Relaxed surfaces of Cu5Pd2Hg2 (Cmmm)

Miller indices refer to the conventional cell with roughly a = 2.9 Å, b = 30.6 Å, c = 3.0 Å. A slab's termination, or an adsorbate's site, needn't be the most stable one. Unless it was free, the lattice is the bulk crystal's, which may come from another functional.

A (010) slab (5 Cu, 2 Hg and 2 Pd atoms), relaxed in RPBE:
9
Lattice="3.013 0 0 0 3.0894 0 0 0 26.739" pbc="T T F"
Hg 0 0 7.131
Pd 1.507 1.545 9.137
Cu 0 0 10.694
Cu 1.507 1.545 12.014
Cu 0 0 13.369
Cu 1.507 1.545 14.725
Cu 0 0 16.045
Pd 1.507 1.545 17.602
Hg 0 0 19.608

A (010) slab with O added as an adsorbate (20 Cu, 8 Hg, 1 O and 8 Pd atoms), relaxed in RPBE with the first 28 atoms held:
37
Lattice="0 6.1788 0 -6.026 -3.0894 0 0 0 26.739" pbc="T T F"
Hg -3.013 0 5.881
Hg 0 0 5.881
Hg -3.013 3.089 5.881
Hg 0 3.089 5.881
Pd -4.52 -1.545 7.887
Pd -4.52 1.545 7.887
Pd -1.507 1.545 7.887
Pd -1.507 4.634 7.887
Cu -3.013 0 9.444
Cu 0 0 9.444
Cu -3.013 3.089 9.444
Cu 0 3.089 9.444
Cu -4.52 -1.545 10.764
Cu -4.52 1.545 10.764
Cu -1.507 1.545 10.764
Cu -1.507 4.634 10.764
Cu -3.013 0 12.119
Cu 0 0 12.119
Cu -3.013 3.089 12.119
Cu 0 3.089 12.119
Cu -4.52 -1.545 13.475
Cu -4.52 1.545 13.475
Cu -1.507 1.545 13.475
Cu -1.507 4.634 13.475
Cu -3.013 0 14.795
Cu 0 0 14.795
Cu -3.013 3.089 14.795
Cu 0 3.089 14.795
Pd -4.528 1.545 16.313
Pd -1.5 4.634 16.315
Pd -4.549 -1.545 16.376
Pd -1.473 1.545 16.385
Hg -3.017 0 18.275
Hg -3.017 3.09 18.275
Hg -0.007 0.09 18.405
Hg -0.007 2.999 18.405
O -5.945 1.545 19.752

A (010) slab with O added as an adsorbate (20 Cu, 8 Hg, 1 O and 8 Pd atoms), relaxed in RPBE with the first 28 atoms held:
37
Lattice="0 6.1788 0 -6.026 -3.0894 0 0 0 26.739" pbc="T T F"
Hg -3.013 0 5.881
Hg 0 0 5.881
Hg -3.013 3.089 5.881
Hg 0 3.089 5.881
Pd -4.52 -1.545 7.887
Pd -4.52 1.545 7.887
Pd -1.507 1.545 7.887
Pd -1.507 4.634 7.887
Cu -3.013 0 9.444
Cu 0 0 9.444
Cu -3.013 3.089 9.444
Cu 0 3.089 9.444
Cu -4.52 -1.545 10.764
Cu -4.52 1.545 10.764
Cu -1.507 1.545 10.764
Cu -1.507 4.634 10.764
Cu -3.013 0 12.119
Cu 0 0 12.119
Cu -3.013 3.089 12.119
Cu 0 3.089 12.119
Cu -4.52 -1.545 13.475
Cu -4.52 1.545 13.475
Cu -1.507 1.545 13.475
Cu -1.507 4.634 13.475
Cu -3.013 0 14.795
Cu 0 0 14.795
Cu -3.013 3.089 14.795
Cu 0 3.089 14.795
Pd -1.507 1.544 16.271
Pd -1.507 4.637 16.342
Pd -4.505 -1.545 16.371
Pd -4.534 1.544 16.371
Hg -6.01 0.027 18.324
Hg -3.053 -0.041 18.334
Hg -5.986 3.048 18.334
Hg -3.029 3.116 18.324
O -1.507 1.47 19.287

A (010) slab with O2H added as an adsorbate (20 Cu, 1 H, 8 Hg, 2 O and 8 Pd atoms), relaxed in RPBE with the first 28 atoms held:
39
Lattice="0 6.1788 0 -6.026 -3.0894 0 0 0 26.739" pbc="T T F"
Hg -3.013 0 5.881
Hg 0 0 5.881
Hg -3.013 3.089 5.881
Hg 0 3.089 5.881
Pd -4.52 -1.545 7.887
Pd -4.52 1.545 7.887
Pd -1.507 1.545 7.887
Pd -1.507 4.634 7.887
Cu -3.013 0 9.444
Cu 0 0 9.444
Cu -3.013 3.089 9.444
Cu 0 3.089 9.444
Cu -4.52 -1.545 10.764
Cu -4.52 1.545 10.764
Cu -1.507 1.545 10.764
Cu -1.507 4.634 10.764
Cu -3.013 0 12.119
Cu 0 0 12.119
Cu -3.013 3.089 12.119
Cu 0 3.089 12.119
Cu -4.52 -1.545 13.475
Cu -4.52 1.545 13.475
Cu -1.507 1.545 13.475
Cu -1.507 4.634 13.475
Cu -3.013 0 14.795
Cu 0 0 14.795
Cu -3.013 3.089 14.795
Cu 0 3.089 14.795
Pd -1.507 1.519 16.348
Pd -1.507 4.665 16.347
Pd -4.514 -1.545 16.361
Pd -4.525 1.544 16.361
Hg -3.089 -0.005 18.341
Hg -5.95 3.085 18.34
Hg -2.98 3.086 18.301
Hg -0.033 3.086 18.301
O -1.505 0.184 20.149
O -1.502 5.231 21.094
H -1.501 -0.454 21.936
